Relaxed structures: In0.75Al0.0625Ga0.1875As/In0.3125Al0.6875As0.125Sb0.875 on In0.875Ga0.125As(001)

Each layer is strained to the substrate's lattice, and an alloy is one quasirandom cell.

Bulk In0.75Al0.0625Ga0.1875As, strained in its (001) plane (1 Al, 16 As, 3 Ga and 12 In atoms), relaxed in r2SCAN+rVV10:
32
Lattice="8.5305 0 0 0 8.5305 0 0 0 11.8387" pbc="T T T"
Al 4.319 4.282 0.767
In 8.477 4.284 0.769
In 4.322 8.512 0.763
In 8.468 8.509 0.767
As 2.233 4.279 2.101
As 2.13 8.524 2.189
As 6.302 4.266 2.298
As 6.393 0.002 2.386
In 2.147 2.157 3.67
Ga 6.378 2.152 3.688
In 2.146 6.379 3.665
Ga 6.378 6.382 3.678
As 4.371 2.133 5.122
As 8.421 2.143 5.093
As 4.361 6.399 5.091
As 8.431 6.388 5.062
In 4.323 4.285 6.633
In 8.473 4.284 6.627
In 4.321 8.512 6.64
In 8.47 8.511 6.633
As 2.14 0 8.109
As 2.133 4.266 8.08
As 6.399 4.363 8.23
As 6.386 8.427 8.259
In 2.16 2.15 9.638
In 2.156 6.382 9.639
In 6.381 2.145 9.652
Ga 6.381 6.376 9.66
As 8.428 6.396 11.04
As 8.529 2.131 11.125
As 4.374 6.298 11.13
As 4.28 2.233 11.215

Bulk In0.3125Al0.6875As0.125Sb0.875, strained in its (001) plane (11 Al, 2 As, 5 In and 14 Sb atoms), relaxed in r2SCAN+rVV10:
32
Lattice="8.5305 0 0 0 8.5305 0 0 0 12.7912" pbc="T T T"
Al 4.266 4.274 0.711
Al 8.519 4.29 0.727
Al 4.285 8.519 0.738
In 8.498 8.501 0.76
Sb 2.128 4.293 2.243
Sb 6.392 4.37 2.331
Sb 2.224 8.505 2.348
Sb 6.292 8.412 2.44
In 6.415 2.145 4.011
In 2.115 2.168 3.992
In 2.212 6.36 4.092
Al 6.301 6.37 4.121
As 4.343 6.321 5.641
Sb 4.252 2.217 5.711
Sb 8.463 6.418 5.706
Sb 0.018 2.102 5.791
Al 4.276 4.392 7.161
Al 8.529 4.282 7.265
In 4.207 8.435 7.254
Al 0.106 8.503 7.362
Sb 2.172 4.296 8.775
Sb 6.363 4.285 8.782
As 2.08 8.51 8.866
Sb 6.473 8.519 8.883
Al 2.147 2.055 10.279
Al 2.137 6.483 10.297
Al 6.374 2.164 10.37
Al 6.384 6.372 10.392
Sb 4.249 2.115 11.941
Sb 0.009 2.204 11.881
Sb 0.019 6.32 11.86
Sb 4.239 6.414 11.928

A superlattice of the two layers (17 Al, 27 As, 5 Ga, 26 In and 21 Sb atoms), relaxed in r2SCAN:
96
Lattice="8.5305 0 0 0 8.5305 0 0 0 36.9384" pbc="T T T"
In 4.337 8.435 0.704
In 8.476 4.291 0.811
Al 4.329 4.377 0.785
In 8.462 8.496 0.802
As 2.243 4.301 2.123
As 2.157 8.508 2.177
As 6.298 4.293 2.329
As 6.37 8.515 2.393
In 2.169 2.149 3.661
Ga 6.362 2.149 3.694
In 2.145 6.391 3.699
Ga 6.377 6.391 3.718
As 4.371 2.133 5.147
As 8.427 2.141 5.079
As 4.358 6.402 5.128
As 8.43 6.393 5.092
In 8.471 4.274 6.638
In 8.468 8.522 6.647
In 4.321 4.283 6.665
In 4.319 8.515 6.673
As 2.131 0.004 8.129
As 2.124 4.26 8.105
As 6.404 4.359 8.257
As 6.391 8.43 8.282
In 2.15 2.145 9.664
In 6.386 2.141 9.683
In 2.145 6.384 9.657
Ga 6.386 6.379 9.687
As 4.367 6.306 11.145
As 8.429 6.398 11.077
As 8.53 2.125 11.167
As 4.273 2.22 11.23
Al 4.31 4.277 12.597
In 8.476 4.284 12.642
In 4.311 8.511 12.638
In 8.471 8.505 12.657
As 2.249 4.278 13.953
As 6.272 4.263 14.129
As 2.132 8.522 14.097
As 6.384 0.001 14.263
Ga 6.363 2.17 15.541
In 2.178 6.354 15.546
Ga 6.351 6.36 15.524
In 2.164 2.18 15.551
As 8.409 2.239 16.943
As 8.415 6.282 16.876
As 4.387 2.142 17.046
As 4.381 6.386 17.03
Al 8.44 4.298 18.326
Al 4.341 8.52 18.337
In 8.457 8.49 18.342
Al 4.347 4.273 18.373
Sb 2.114 4.298 19.776
Sb 2.227 8.502 19.882
Sb 6.41 4.372 20.034
Sb 6.297 8.41 20.086
In 2.11 2.172 21.536
In 2.207 6.357 21.646
In 6.425 2.132 21.658
Al 6.3 6.381 21.77
As 4.316 6.326 23.243
Sb 4.223 2.218 23.299
Sb 8.483 6.423 23.307
Sb 0.05 2.1 23.389
Al 4.264 4.39 24.759
Al 0.008 4.283 24.856
In 4.195 8.442 24.852
Al 0.117 8.506 24.958
Sb 2.166 4.295 26.379
Sb 6.368 4.283 26.368
As 2.075 8.513 26.465
Sb 6.476 8.522 26.467
Al 2.135 2.052 27.873
Al 2.126 6.488 27.885
Al 6.383 2.163 27.963
Al 6.393 6.375 27.979
Sb 4.242 2.107 29.51
Sb 0.011 2.196 29.494
Sb 0.023 6.332 29.466
Sb 4.232 6.421 29.491
Al 4.24 4.276 31.044
Al 0.009 4.294 31.116
Al 4.273 8.516 31.1
In 8.503 8.5 31.189
Sb 2.153 4.295 32.64
Sb 6.359 4.382 32.634
Sb 6.254 8.407 32.82
Sb 2.253 8.501 32.763
In 6.361 2.186 34.324
In 2.189 2.174 34.409
Al 6.244 6.328 34.46
In 2.28 6.35 34.519
Sb 8.422 6.386 35.946
Sb 8.507 2.132 36.041
As 4.395 6.264 36.11
Sb 4.313 2.257 36.168
